Relaxed surfaces of Zr6NO2 (P-31m)

Miller indices refer to the conventional cell with roughly a = 5.7 Å, c = 5.2 Å. A slab's termination, or an adsorbate's site, needn't be the most stable one. Unless it was free, the lattice is the bulk crystal's, which may come from another functional.

A (0001) slab (2 N, 4 O and 12 Zr atoms), relaxed in r2SCAN:
18
Lattice="5.6361 0 0 -2.8181 4.881 0 0 0 25.4245" pbc="T T F"
O 2.818 1.627 7.848
Zr 3.789 0.079 8.84
Zr 0.991 1.56 8.84
Zr 3.673 3.243 8.84
N 0 0 10.161
Zr 1.857 0.003 11.389
Zr 4.705 1.606 11.389
Zr 1.892 3.271 11.389
O 2.818 1.627 12.699
O 0 3.254 12.725
Zr 0.926 1.61 14.035
Zr -1.887 3.275 14.035
Zr 0.961 4.878 14.035
N 0 0 15.263
Zr -0.855 1.639 16.585
Zr 1.827 3.321 16.585
Zr -0.971 4.803 16.585
O 0 3.254 17.577

A (0001) slab with F added as an adsorbate (1 F, 6 N, 12 O and 36 Zr atoms), relaxed in r2SCAN with the first 30 atoms held:
55
Lattice="0 9.7621 0 -8.4542 4.881 0 0 0 25.4245" pbc="T T F"
O -2.818 1.627 6.598
O -5.636 6.508 6.598
O 0 6.508 6.598
Zr -1.963 3.243 7.59
Zr -4.665 4.96 7.59
Zr -7.463 6.441 7.59
Zr -1.827 6.441 7.59
Zr -4.781 8.124 7.59
Zr -7.483 9.841 7.59
Zr -1.847 9.841 7.59
Zr -4.645 11.322 7.59
Zr -7.599 13.005 7.59
N 0 0 8.911
N -2.818 4.881 8.911
N -5.636 9.762 8.911
Zr -0.931 1.606 10.139
Zr -3.744 3.271 10.139
Zr -6.597 4.884 10.139
Zr -0.961 4.884 10.139
Zr -3.749 6.487 10.139
Zr -6.562 8.153 10.139
Zr -0.926 8.153 10.139
Zr -3.779 9.765 10.139
Zr -6.567 11.368 10.139
O -2.818 1.627 11.449
O -5.636 6.508 11.449
O 0 6.508 11.449
O -5.636 3.254 11.475
O 0 3.254 11.475
O -2.818 8.135 11.475
Zr -1.892 3.275 12.791
Zr -4.672 4.883 12.791
Zr -7.529 6.493 12.805
Zr -1.89 6.486 12.791
Zr -4.702 8.154 12.773
Zr -7.496 9.757 12.773
Zr -1.858 9.757 12.805
Zr -4.71 11.376 12.773
Zr -7.52 13.036 12.805
N 0 0.001 14.035
N -2.818 4.881 14.011
N -5.636 9.762 13.996
Zr -0.866 1.658 15.34
Zr -3.81 3.33 15.339
Zr -6.586 4.803 15.34
Zr -0.979 4.798 15.339
Zr -3.665 6.516 15.339
Zr -6.624 8.209 15.299
Zr -1.001 8.183 15.339
Zr -3.796 9.683 15.299
Zr -6.487 11.396 15.299
O -8.416 8.125 16.331
O -2.827 8.174 16.331
O -5.664 12.989 16.331
F 0 0.001 16.655

A (0001) slab with F added as an adsorbate (1 F, 6 N, 12 O and 36 Zr atoms), relaxed in r2SCAN with the first 30 atoms held:
55
Lattice="0 9.7621 0 -8.4542 4.881 0 0 0 25.4245" pbc="T T F"
O -2.818 1.627 6.598
O -5.636 6.508 6.598
O 0 6.508 6.598
Zr -1.963 3.243 7.59
Zr -4.665 4.96 7.59
Zr -7.463 6.441 7.59
Zr -1.827 6.441 7.59
Zr -4.781 8.124 7.59
Zr -7.483 9.841 7.59
Zr -1.847 9.841 7.59
Zr -4.645 11.322 7.59
Zr -7.599 13.005 7.59
N 0 0 8.911
N -2.818 4.881 8.911
N -5.636 9.762 8.911
Zr -0.931 1.606 10.139
Zr -3.744 3.271 10.139
Zr -6.597 4.884 10.139
Zr -0.961 4.884 10.139
Zr -3.749 6.487 10.139
Zr -6.562 8.153 10.139
Zr -0.926 8.153 10.139
Zr -3.779 9.765 10.139
Zr -6.567 11.368 10.139
O -2.818 1.627 11.449
O -5.636 6.508 11.449
O 0 6.508 11.449
O -5.636 3.254 11.475
O 0 3.254 11.475
O -2.818 8.135 11.475
Zr -1.89 3.268 12.787
Zr -4.675 4.882 12.79
Zr -7.525 6.489 12.79
Zr -1.898 6.491 12.783
Zr -4.709 8.153 12.79
Zr -7.491 9.754 12.783
Zr -1.861 9.765 12.787
Zr -4.703 11.372 12.787
Zr -7.52 13.041 12.783
N -8.447 4.896 14.021
N -2.834 4.879 14.021
N -5.627 9.748 14.021
Zr -0.958 4.824 15.291
Zr -0.98 8.18 15.291
Zr -3.782 9.708 15.35
Zr -6.516 11.401 15.291
Zr -0.88 1.633 15.35
Zr -3.792 3.302 15.35
Zr -6.603 4.794 15.357
Zr -3.668 6.528 15.357
Zr -6.637 8.202 15.357
O -0.045 3.273 16.319
O -2.778 8.165 16.319
O -5.63 12.967 16.319
F -2.817 1.627 16.529
